Relaxed structures from a DFT study of an O vacancy near the interface of amorphous Al2O3 on amorphous InGaZn4O7

They can include metastable forms and reference structures, such as a clean host or a free molecule. Learned potentials proposed many of the starting structures, and made any amorphous part.

A reaction's end (Al52Ga11H2In11O154Zn44, charge +2), relaxed in r2SCAN:
274
Lattice="11 0 0 0 11 0 0 0 25.5228" pbc="T T T"
O 2.192 0.312 0.016
Al 3.632 1.342 0.041
Zn 3.572 4.389 0.048
Zn 0.555 1.309 0.194
O 5.529 3.906 0.17
O 8.567 7.744 0.176
Al 10.694 4.57 0.367
Zn 2.268 6.955 0.381
Zn 10.526 7.899 0.421
Zn 5.101 8.63 0.383
Ga 6.665 0.496 0.488
O 7.017 9.725 0.586
In 7.563 5.815 0.659
O 3.222 8.829 0.798
Zn 8.618 2.319 1.399
O 3.001 5.584 1.456
O 6.018 7.19 1.453
O 3.949 1.873 1.699
O 10.418 1.56 1.828
O 6.88 1.365 2.097
O 7.744 3.988 2.066
O 0.88 7.597 2.094
In 7.75 8.45 2.125
In 5.683 3.186 2.238
O 10.849 4.47 2.166
Zn 4.47 6.495 2.394
Zn 1.363 5.698 2.587
O 8.72 6.614 2.586
Zn 2.368 8.891 2.618
Zn 10.694 10.895 2.773
Ga 3.037 0.943 3.027
O 9.526 9.366 2.971
O 1.652 10.667 3.044
Zn 0.333 2.763 3.164
O 4.853 4.853 3.37
Zn 10.466 7.665 3.496
In 8.947 4.812 3.623
O 3.781 7.877 3.628
O 6.946 9.567 3.682
Zn 6.289 0.54 3.759
O 2.153 2.409 3.82
O 4.375 10.919 3.769
O 5.41 2.423 4.297
Zn 5.242 8.919 4.421
O 1.954 5.448 4.466
Ga 8.656 10.027 4.618
O 10.186 3.349 4.72
In 3.414 3.826 4.693
O 10.277 0.168 4.791
Zn 5.746 5.719 4.846
O 0.903 8.359 4.841
O 9.916 6.303 5.063
Zn 2.585 7.3 5.075
Zn 1.039 10.318 5.127
O 7.658 0.48 5.347
O 7.55 4.949 5.258
Zn 4.282 0.502 5.632
O 6.348 7.341 5.595
In 0.359 4.828 5.746
O 8.877 8.662 5.846
Zn 9.432 1.632 5.866
Ga 8.129 6.839 5.925
In 6.476 3.098 5.963
O 2.433 0.241 6.155
O 4.777 4.487 6.156
O 5.012 9.73 6.183
O 1.843 3.585 6.628
In 10.731 7.956 6.587
O 3.267 7.686 6.842
Zn 6.621 10.721 6.839
Zn 1.489 1.657 6.948
O 5.422 1.445 6.984
O 8.14 2.589 7.123
Zn 5.332 8.11 7.236
O 0.55 6.158 7.429
Zn 2.819 9.586 7.358
O 10.659 1.537 7.529
O 0.793 9.466 7.464
O 8.743 6.864 7.738
Zn 4.648 5.071 7.969
Zn 2.3 6.794 8.223
O 6.665 9.58 8.393
Zn 4.209 1.135 8.474
Ga 1.949 3.824 8.493
O 5.592 6.683 8.53
Zn 0.013 10.863 8.518
Zn 6.988 2.153 8.625
Zn 9.693 2.895 8.559
O 2.554 2.103 8.826
O 5.903 3.872 8.897
Zn 10.161 5.748 8.891
O 3.812 10.286 8.908
O 3.059 5.126 9.11
Zn 7.179 5.549 9.07
In 8.265 8.479 9.076
O 0.351 3.98 9.376
O 8.735 4.472 9.375
O 9.463 10.118 9.558
O 5.642 1.359 9.871
O 2.363 7.659 9.898
O 8.539 2.025 10.044
Zn 5.657 10.257 10.076
O 1.117 10.972 10.134
O 10.397 7.132 10.247
O 7.455 7.101 10.423
Zn 5.435 7.308 10.374
Ga 5.354 3.084 10.539
In 2.777 9.59 10.633
Ga 8.53 0.333 10.739
In 2.164 1.672 10.903
Ga 1.035 7.215 11.052
Ga 8.427 3.641 11.157
Zn 3.381 5.164 11.226
O 4.708 8.877 11.229
Zn 10.743 9.846 11.164
O 3.704 3.216 11.335
Zn 0.357 4.389 11.303
O 7.179 10.308 11.292
O 6.655 3.945 11.511
Zn 8.902 6.972 11.701
O 9.604 4.955 11.871
O 4.882 6.162 11.941
O 3.035 0.157 12.047
O 1.128 8.783 12.015
O 9.82 0.285 12.056
O 1.637 5.738 12.081
O 0.771 2.688 12.158
O 9.347 8.651 12.613
H 5.41 1.351 12.732
Zn 6.408 5.366 12.826
Ga 10.26 1.796 12.91
O 8.581 2.567 12.852
H 6.098 1.415 13.025
Zn 4.732 7.91 12.969
Zn 7.696 9.604 13.011
O 7.947 6.309 13.611
Zn 10.974 8.61 13.593
Zn 9.724 5.544 13.741
Al 3.037 0.052 13.765
O 2.987 7.501 13.869
Al 2.031 6.025 13.992
Zn 1.683 2.748 14.096
Zn 4.542 3.09 14.126
O 6.319 8.382 14.085
O 2.834 4.386 14.17
O 0.222 6.758 14.228
O 3.27 1.648 14.321
O 0.204 1.43 14.404
O 6.373 4.062 14.4
O 4.175 9.873 14.448
Ga 8.077 3.199 14.549
O 1.614 10.02 14.636
O 7.241 10.668 14.601
O 9.83 3.922 14.741
Al 7.536 7.386 14.993
Al 2.918 8.758 15.064
Al 5.796 9.846 15.248
Al 0.41 0.125 15.521
O 9.054 7.859 15.834
O 9.794 10.439 15.839
Al 8.18 0.215 15.945
O 7.981 1.93 15.876
O 1.785 5.937 15.879
O 4.35 5.713 16.012
O 4.636 3.272 16.138
Al 2.999 4.447 16.109
Al 5.928 4.825 16.081
Al 0.223 6.763 16.066
O 1.458 3.299 16.186
Al 10.747 3.904 16.245
O 6.791 6.426 16.243
O 5.37 0.206 16.553
O 3.181 8.303 16.693
O 6.355 8.919 16.682
O 10.216 5.548 16.815
O 7.512 4.199 16.928
O 0.427 8.323 16.921
Al 9.766 9.02 16.927
O 0.92 0.597 17.042
Al 4.891 1.816 17.118
O 9.924 2.931 17.366
Al 1.635 2.056 17.517
Al 3.552 6.475 17.464
Al 8.031 2.568 17.608
Al 8.612 5.402 17.644
O 7.8 10.981 17.697
Al 6.424 7.483 17.808
O 3.31 1.578 17.908
O 3.063 4.707 17.906
Al 1.917 8.627 17.947
Al 6.113 10.264 17.968
O 6.217 2.407 18.204
O 5.046 6.542 18.465
O 7.775 6.618 18.608
O 2.389 7.12 18.648
O 9.539 9.424 18.641
O 2.272 10.072 18.828
O 1.135 2.949 18.942
O 8.807 1.888 19.142
O 5.965 8.838 19.069
Al 8.971 0.127 19.248
Al 3.362 0.399 19.248
Al 10.227 3.076 19.181
O 9.142 4.556 19.181
O 5.13 0.189 19.304
Al 2.522 4.176 19.489
Al 5.765 3.101 19.75
O 3.961 3.099 20.105
O 6.464 4.696 20.097
O 1.141 5.272 20.096
Al 5.203 5.929 20.116
O 0.762 8.43 20.055
Al 10.024 8.498 20.058
Al 8.172 5.635 20.216
O 10.701 0.253 20.258
Al 2.039 6.923 20.365
Al 1.213 10.163 20.413
O 9.369 6.987 20.485
O 7.771 10.771 20.55
O 3.573 5.57 20.648
Al 5.041 8.646 20.573
O 2.471 0.446 20.791
Al 6.129 0.344 20.866
O 10.568 3.015 20.985
O 3.31 8.323 20.978
O 5.926 2.067 21.168
O 5.87 7.17 21.197
Al 0.595 4.354 21.463
O 9.56 9.184 21.644
Al 10.765 1.405 21.693
O 5.288 9.996 21.651
Al 4.262 2.628 21.861
O 2.211 3.745 22.072
O 8.381 5.567 22.067
O 1.832 6.638 22.159
Al 9.053 7.307 22.209
Al 8.417 10.462 22.231
O 0.978 10.053 22.342
O 9.242 1.111 22.515
Al 3.301 5.328 22.535
Al 2.372 0.312 22.586
O 3.977 1.143 22.786
O 4.731 4.086 22.818
Al 2.98 8.07 22.762
O 6.85 0.307 22.991
O 1.08 1.593 22.967
O 10.8 4.809 22.993
O 7.644 7.962 22.997
Al 5.987 7.229 23.091
O 4.221 6.828 23.164
O 10.451 7.496 23.304
O 7.567 3.379 23.398
Al 8.971 4.578 23.365
Al 10.64 9.314 23.381
Al 5.079 10.565 23.388
Al 7.909 1.656 23.536
O 3.267 9.842 23.5
Al 0.83 6.351 23.685
Al 1.659 3.249 23.798
O 8.987 9.942 23.902
Al 6.056 4.222 23.998
O 2.291 5.09 24.109
O 5.764 8.867 24.101
O 6.548 5.888 24.214
O 1.951 7.861 24.247
Al 7.717 8.89 24.56
O 3.048 2.733 24.759
Al 2.139 9.565 25.03
O 5.061 0.407 25.087
O 0.416 3.152 25.134
O 0.314 9.548 25.095
O 9.082 4.717 25.151
O 8.036 1.473 25.263
O 0.354 6.137 25.452

A reaction's end (Al52Ga11H2In11O154Zn44, charge +2), relaxed in HSE06:
274
Lattice="11 0 0 0 11 0 0 0 25.5228" pbc="T T T"
Al 3.643 1.336 0.033
Zn 3.598 4.383 0.048
Zn 0.568 1.314 0.175
O 5.546 3.889 0.159
O 8.575 7.755 0.168
Al 10.707 4.575 0.338
Zn 2.263 6.957 0.347
Zn 10.533 7.901 0.391
Zn 5.109 8.64 0.358
Ga 6.663 0.496 0.495
O 7.025 9.729 0.564
In 7.588 5.829 0.65
O 3.222 8.827 0.77
Zn 8.626 2.312 1.383
O 3.005 5.603 1.427
O 6.03 7.204 1.416
O 3.974 1.864 1.69
O 10.432 1.557 1.812
O 7.779 3.992 2.045
O 6.882 1.364 2.1
O 10.869 4.478 2.125
O 0.873 7.601 2.072
In 7.742 8.455 2.108
In 5.738 3.196 2.241
Zn 4.468 6.536 2.356
Zn 1.367 5.702 2.557
O 8.692 6.606 2.569
Zn 2.36 8.893 2.588
Zn 10.659 10.902 2.77
Ga 3.048 0.964 3.017
O 9.515 9.355 2.972
O 1.658 10.688 3.021
Zn 0.325 2.79 3.147
O 4.886 4.877 3.272
Zn 10.463 7.664 3.469
In 8.934 4.819 3.624
O 3.787 7.91 3.614
O 6.944 9.579 3.643
O 4.377 0.014 3.842
Zn 6.292 0.642 3.836
O 2.166 2.433 3.798
O 5.513 2.543 4.354
O 1.949 5.451 4.441
Zn 5.258 8.965 4.425
In 3.458 3.857 4.564
Ga 8.618 9.995 4.616
O 10.19 3.393 4.687
O 10.249 0.156 4.786
Zn 5.749 5.732 4.793
O 0.923 8.389 4.813
O 9.945 6.326 5.037
Zn 1.046 10.343 5.03
Zn 2.6 7.302 5.058
O 7.562 5.014 5.256
O 7.637 0.423 5.361
O 6.321 7.371 5.557
Zn 4.199 0.491 5.713
In 0.373 4.826 5.723
Zn 9.348 1.554 5.912
Ga 8.096 6.839 5.89
O 8.875 8.643 5.863
O 4.616 4.658 6.043
O 2.336 0.203 6.206
In 6.397 3.24 6.175
O 5.011 9.747 6.2
In 10.749 7.931 6.508
O 1.747 3.557 6.691
Zn 1.405 1.659 6.938
O 3.194 7.712 6.854
Zn 6.554 10.84 6.892
O 5.288 1.483 7.032
O 8.113 2.461 7.157
Zn 5.235 8.104 7.179
O 0.505 6.147 7.421
Zn 2.741 9.6 7.426
O 10.62 1.461 7.585
O 0.756 9.29 7.616
O 8.63 6.825 7.723
Zn 4.638 5.176 7.905
O 6.188 4.072 8.192
Zn 2.222 6.83 8.242
Zn 9.6 2.861 8.535
Ga 1.902 3.815 8.527
O 5.538 6.8 8.549
O 6.669 9.768 8.481
Zn 10.922 10.761 8.497
Zn 4.152 1.202 8.573
Zn 6.89 2.396 8.825
Zn 7.246 5.618 8.852
Zn 10.177 5.744 8.925
In 8.189 8.508 8.939
O 2.479 2.114 8.967
O 3.068 5.108 9.047
O 3.765 10.323 8.96
O 0.337 3.993 9.433
O 8.751 4.483 9.403
O 9.374 10.081 9.582
O 5.516 1.52 10
O 2.459 7.532 10.007
O 8.471 2.056 10.079
Zn 5.645 10.32 10.129
O 1.056 10.796 10.103
O 10.44 7.128 10.274
O 7.496 7.164 10.36
Zn 5.521 7.379 10.399
Ga 8.51 0.35 10.731
In 2.775 9.547 10.659
In 1.865 1.528 10.873
Zn 3.421 5.453 10.993
Ga 1.043 7.198 11.109
Ga 8.409 3.698 11.153
Zn 10.642 9.732 11.17
Zn 0.344 4.4 11.349
O 4.711 8.925 11.264
O 6.594 3.98 11.383
O 7.091 10.53 11.427
Ga 5.375 2.601 11.455
O 3.601 3.363 11.515
Zn 8.896 7.01 11.669
O 9.585 4.984 11.903
O 4.918 6.215 11.942
O 9.875 0.339 11.961
O 1.128 8.772 12.037
O 2.938 0.188 12.053
O 1.659 5.72 12.093
O 0.729 2.675 12.18
H 3.344 3.578 12.436
O 9.348 8.698 12.613
Zn 6.402 5.336 12.829
Ga 10.213 1.796 12.932
H 5.51 1.883 12.911
O 8.564 2.607 12.873
Zn 4.728 7.925 12.991
Zn 7.678 9.653 13.031
O 7.926 6.35 13.596
Zn 10.976 8.611 13.625
Al 2.972 0.003 13.771
Zn 9.691 5.573 13.773
O 2.986 7.477 13.888
Al 2.039 5.989 13.984
O 2.791 4.335 14.142
O 6.315 8.416 14.096
Zn 1.663 2.699 14.162
Zn 4.806 2.639 14.313
O 0.228 6.756 14.252
O 0.166 1.392 14.408
O 3.203 1.557 14.422
O 6.451 4.068 14.433
O 4.143 9.857 14.465
Ga 8.125 3.207 14.598
O 1.573 9.973 14.65
O 7.218 10.696 14.642
O 9.865 3.941 14.762
Al 7.515 7.403 14.995
Al 2.901 8.727 15.085
Al 5.779 9.851 15.266
Al 0.395 0.11 15.543
O 9.023 7.873 15.834
O 8.012 1.93 15.917
O 1.807 5.902 15.879
O 9.782 10.432 15.868
Al 8.168 0.21 15.985
O 4.361 5.658 15.997
Al 3.026 4.402 16.066
Al 5.96 4.824 16.073
Al 0.269 6.748 16.079
O 4.688 3.207 16.157
O 1.466 3.28 16.199
O 6.77 6.436 16.235
Al 10.777 3.927 16.268
O 5.371 0.209 16.578
O 3.16 8.264 16.707
O 6.329 8.914 16.691
O 10.237 5.565 16.836
O 7.534 4.212 16.94
O 0.422 8.306 16.933
Al 9.759 9 16.934
O 0.927 0.593 17.047
Al 4.915 1.793 17.218
O 9.939 2.969 17.383
Al 3.545 6.43 17.447
Al 1.647 2.043 17.529
Al 8.057 2.591 17.632
Al 8.641 5.395 17.668
O 7.793 10.954 17.723
Al 6.416 7.468 17.804
O 3.313 1.567 17.944
O 3.081 4.661 17.88
Al 1.907 8.59 17.983
Al 6.116 10.244 17.982
O 6.251 2.424 18.249
O 5.041 6.522 18.453
O 7.775 6.607 18.603
O 2.385 7.067 18.642
O 9.545 9.415 18.643
O 2.287 10.049 18.829
O 1.145 2.938 18.945
O 8.843 1.871 19.13
O 5.957 8.822 19.073
Al 10.247 3.071 19.192
O 9.144 4.546 19.203
Al 8.978 0.112 19.251
O 5.142 0.194 19.3
Al 3.37 0.37 19.259
Al 2.537 4.157 19.471
Al 5.779 3.116 19.786
O 0.776 8.421 20.021
O 3.976 3.108 20.109
O 6.472 4.709 20.113
O 1.167 5.241 20.097
Al 5.21 5.936 20.112
Al 10.037 8.495 20.056
Al 8.172 5.638 20.223
O 10.708 0.237 20.258
Al 2.073 6.886 20.364
Al 1.218 10.152 20.411
O 9.363 6.994 20.477
O 3.587 5.569 20.648
Al 5.048 8.642 20.579
O 7.777 10.772 20.551
O 2.475 0.432 20.787
Al 6.139 0.351 20.879
O 10.59 2.996 20.987
O 3.32 8.307 20.967
O 5.921 2.068 21.185
O 5.878 7.17 21.196
Al 0.626 4.326 21.465
O 9.57 9.181 21.637
O 5.282 10.003 21.64
Al 10.778 1.386 21.693
Al 4.244 2.636 21.87
O 2.244 3.721 22.075
O 8.395 5.569 22.063
O 1.846 6.623 22.146
Al 9.058 7.307 22.203
Al 8.429 10.461 22.225
O 0.984 10.05 22.327
O 9.251 1.105 22.513
Al 3.318 5.323 22.537
Al 2.377 0.306 22.581
Al 2.992 8.062 22.748
O 3.974 1.143 22.784
O 4.743 4.085 22.823
O 6.857 0.305 22.971
O 1.09 1.584 22.96
O 10.816 4.801 22.975
O 7.652 7.959 22.993
Al 5.998 7.224 23.089
O 4.232 6.826 23.158
O 10.463 7.491 23.282
O 7.587 3.377 23.392
Al 8.985 4.578 23.355
Al 10.65 9.306 23.363
Al 5.083 10.563 23.379
Al 7.914 1.65 23.528
O 3.273 9.838 23.481
Al 0.838 6.343 23.661
Al 1.674 3.248 23.798
O 8.997 9.937 23.887
Al 6.075 4.218 23.997
O 2.302 5.086 24.097
O 5.772 8.869 24.078
O 6.56 5.884 24.211
O 1.953 7.863 24.214
Al 7.724 8.893 24.549
O 3.047 2.731 24.77
Al 2.144 9.565 25.004
O 5.069 0.401 25.078
O 0.417 3.153 25.109
O 9.095 4.731 25.132
O 0.325 9.546 25.068
O 8.024 1.468 25.253
O 0.362 6.141 25.422
O 2.201 0.309 25.519

A reaction's end (Al52Ga11H2In11O154Zn44, charge +2), relaxed in HSE06:
274
Lattice="11 0 0 0 11 0 0 0 25.5228" pbc="T T T"
Al 3.635 1.334 0.013
Zn 3.578 4.385 0.036
Zn 0.565 1.324 0.158
O 5.53 3.897 0.157
O 8.572 7.752 0.166
Al 10.705 4.581 0.346
Zn 2.266 6.96 0.359
Zn 10.532 7.903 0.402
Zn 5.108 8.627 0.361
Ga 6.669 0.491 0.462
O 7.021 9.723 0.563
In 7.583 5.829 0.653
O 3.221 8.829 0.769
Zn 8.621 2.31 1.375
O 3.01 5.596 1.433
O 6.023 7.195 1.435
O 3.958 1.86 1.671
O 10.434 1.563 1.802
O 6.879 1.358 2.067
O 7.759 3.985 2.05
O 10.868 4.478 2.14
O 0.881 7.596 2.1
In 7.753 8.452 2.101
In 5.706 3.186 2.211
Zn 4.475 6.5 2.382
Zn 1.381 5.699 2.572
O 8.685 6.602 2.563
Zn 2.381 8.894 2.588
Zn 10.687 10.896 2.738
O 9.525 9.363 2.942
Ga 3.049 0.957 3.009
O 1.661 10.676 3.022
Zn 0.336 2.776 3.146
O 4.861 4.854 3.346
Zn 10.471 7.681 3.503
In 8.944 4.816 3.608
O 3.784 7.884 3.62
O 6.952 9.575 3.644
Zn 6.278 0.556 3.749
O 2.175 2.424 3.802
O 4.365 10.95 3.79
O 5.46 2.452 4.251
Zn 5.279 8.893 4.41
O 1.97 5.445 4.462
Ga 8.65 10.027 4.588
O 10.192 3.367 4.697
In 3.433 3.838 4.653
O 10.266 0.169 4.756
Zn 5.772 5.678 4.84
O 0.897 8.372 4.865
O 9.926 6.295 5.03
Zn 2.584 7.318 5.071
Zn 1.036 10.33 5.053
O 7.662 0.469 5.337
O 7.571 4.941 5.255
O 6.347 7.317 5.58
Zn 4.218 0.413 5.667
In 0.37 4.829 5.722
O 8.883 8.644 5.785
Zn 9.417 1.614 5.867
Ga 8.13 6.834 5.901
In 6.461 3.065 5.951
O 4.775 4.458 6.142
O 2.366 0.191 6.191
O 5.051 9.7 6.162
O 1.804 3.573 6.638
In 10.709 7.943 6.582
Zn 6.607 10.727 6.832
O 3.235 7.692 6.856
O 5.376 1.43 6.952
Zn 1.466 1.653 6.968
O 8.105 2.576 7.119
Zn 5.288 8.084 7.215
O 0.529 6.14 7.408
Zn 2.713 9.56 7.427
O 10.627 1.506 7.538
O 0.73 9.374 7.586
O 8.77 6.908 7.71
Zn 4.638 5.061 7.961
Zn 2.257 6.793 8.237
O 6.669 9.623 8.418
Zn 4.193 1.128 8.474
Ga 1.926 3.82 8.496
O 5.585 6.68 8.525
Zn 10.972 10.841 8.547
Zn 6.982 2.181 8.645
Zn 9.686 2.879 8.578
O 2.531 2.1 8.836
O 5.883 3.88 8.92
Zn 10.15 5.749 8.89
O 3.777 10.283 8.913
In 8.239 8.484 9.044
O 3.04 5.123 9.088
Zn 7.155 5.536 9.1
O 0.336 3.974 9.388
O 8.721 4.47 9.379
O 9.425 10.099 9.597
O 5.623 1.369 9.86
O 2.371 7.657 9.92
O 8.529 2.024 10.063
Zn 5.656 10.273 10.098
O 1.107 10.965 10.15
O 10.422 7.088 10.276
O 7.456 7.117 10.402
Zn 5.425 7.312 10.372
Ga 5.337 3.078 10.551
In 2.769 9.592 10.645
Ga 8.518 0.334 10.765
In 2.148 1.662 10.908
Ga 1.05 7.211 11.075
Ga 8.418 3.636 11.173
Zn 3.377 5.162 11.238
O 4.698 8.882 11.227
Zn 10.73 9.839 11.184
O 3.681 3.215 11.312
Zn 0.343 4.391 11.319
O 7.142 10.376 11.353
O 6.646 3.93 11.522
Zn 8.902 6.972 11.683
O 9.586 4.947 11.891
O 4.886 6.165 11.943
O 1.116 8.777 12.034
O 3.016 0.155 12.059
O 9.82 0.291 12.063
O 1.64 5.733 12.102
O 0.767 2.681 12.161
O 9.333 8.646 12.613
H 5.386 1.355 12.757
Zn 6.405 5.355 12.841
Ga 10.264 1.792 12.922
O 8.589 2.569 12.875
H 6.093 1.468 12.983
Zn 4.725 7.919 12.973
Zn 7.689 9.609 13.029
O 7.934 6.319 13.623
Zn 10.949 8.572 13.599
Al 3.032 0.048 13.778
Zn 9.702 5.544 13.764
O 2.985 7.507 13.89
Al 2.041 6.025 14.017
Zn 1.69 2.745 14.107
O 6.312 8.388 14.099
Zn 4.554 3.072 14.174
O 2.837 4.387 14.194
O 3.273 1.644 14.321
O 0.226 6.74 14.258
O 0.208 1.432 14.413
O 6.38 4.053 14.421
O 4.175 9.877 14.464
Ga 8.082 3.187 14.574
O 7.244 10.665 14.63
O 1.626 10.035 14.658
O 9.823 3.926 14.765
Al 7.523 7.392 15.007
Al 2.917 8.767 15.082
Al 5.797 9.847 15.264
Al 0.417 0.135 15.536
O 9.037 7.876 15.841
O 7.992 1.924 15.902
O 1.805 5.943 15.903
O 9.803 10.445 15.855
Al 8.182 0.209 15.969
O 4.357 5.702 16.025
Al 3.006 4.444 16.125
Al 5.934 4.822 16.097
Al 0.246 6.755 16.091
O 1.458 3.308 16.199
O 4.645 3.265 16.168
Al 10.749 3.909 16.259
O 6.788 6.424 16.254
O 5.377 0.207 16.571
O 3.172 8.302 16.706
O 6.344 8.914 16.693
O 10.22 5.553 16.826
O 7.517 4.198 16.936
O 0.424 8.32 16.93
Al 9.767 9.02 16.931
O 0.924 0.615 17.051
Al 4.901 1.81 17.151
O 9.927 2.946 17.381
Al 1.642 2.067 17.531
Al 3.547 6.473 17.466
Al 8.04 2.575 17.623
Al 8.616 5.396 17.654
O 7.804 10.963 17.711
Al 6.422 7.479 17.815
O 3.314 1.577 17.923
O 3.069 4.704 17.917
Al 1.912 8.621 17.962
Al 6.119 10.258 17.977
O 6.229 2.411 18.223
O 5.039 6.55 18.471
O 7.772 6.609 18.611
O 2.382 7.11 18.648
O 9.549 9.424 18.644
O 2.271 10.07 18.831
O 1.139 2.956 18.952
O 8.82 1.88 19.139
O 5.974 8.836 19.076
Al 10.232 3.076 19.189
O 9.137 4.552 19.19
Al 8.977 0.121 19.251
O 5.133 0.187 19.306
Al 3.365 0.39 19.251
Al 2.53 4.178 19.5
Al 5.768 3.106 19.763
O 0.769 8.433 20.05
O 3.969 3.102 20.113
O 6.462 4.7 20.101
O 1.149 5.27 20.099
Al 5.204 5.932 20.117
Al 10.032 8.5 20.058
Al 8.17 5.639 20.217
O 10.703 0.251 20.258
Al 2.052 6.915 20.364
Al 1.212 10.166 20.412
O 9.364 6.995 20.478
O 7.776 10.773 20.549
O 3.578 5.567 20.648
Al 5.05 8.642 20.572
O 2.471 0.442 20.788
Al 6.135 0.344 20.869
O 10.573 3.011 20.987
O 3.322 8.312 20.97
O 5.926 2.066 21.172
O 5.874 7.168 21.197
Al 0.602 4.35 21.46
O 9.564 9.185 21.639
O 5.289 9.997 21.642
Al 10.772 1.4 21.689
Al 4.264 2.628 21.864
O 2.217 3.745 22.065
O 8.388 5.571 22.06
O 1.843 6.634 22.15
Al 9.056 7.309 22.201
Al 8.425 10.466 22.224
O 0.974 10.066 22.336
O 9.248 1.11 22.509
Al 3.305 5.325 22.529
Al 2.372 0.314 22.58
Al 2.994 8.062 22.75
O 3.975 1.143 22.782
O 4.734 4.082 22.82
O 6.855 0.308 22.973
O 1.084 1.597 22.958
O 10.804 4.814 22.982
O 7.65 7.956 22.993
Al 5.995 7.224 23.086
O 4.23 6.822 23.159
O 10.459 7.496 23.287
O 7.577 3.385 23.394
Al 8.976 4.588 23.359
Al 10.644 9.311 23.366
Al 5.08 10.559 23.374
Al 7.91 1.659 23.516
O 3.271 9.838 23.478
Al 0.835 6.352 23.667
Al 1.663 3.258 23.785
O 8.991 9.94 23.889
Al 6.065 4.224 23.994
O 2.295 5.091 24.097
O 5.768 8.864 24.081
O 6.557 5.886 24.215
O 1.955 7.863 24.221
Al 7.722 8.889 24.545
O 3.039 2.732 24.754
Al 2.14 9.564 25
O 5.065 0.4 25.067
O 0.416 3.165 25.11
O 9.091 4.732 25.141
O 0.32 9.542 25.075
O 8.033 1.47 25.239
O 0.363 6.147 25.434
O 2.193 0.309 25.503
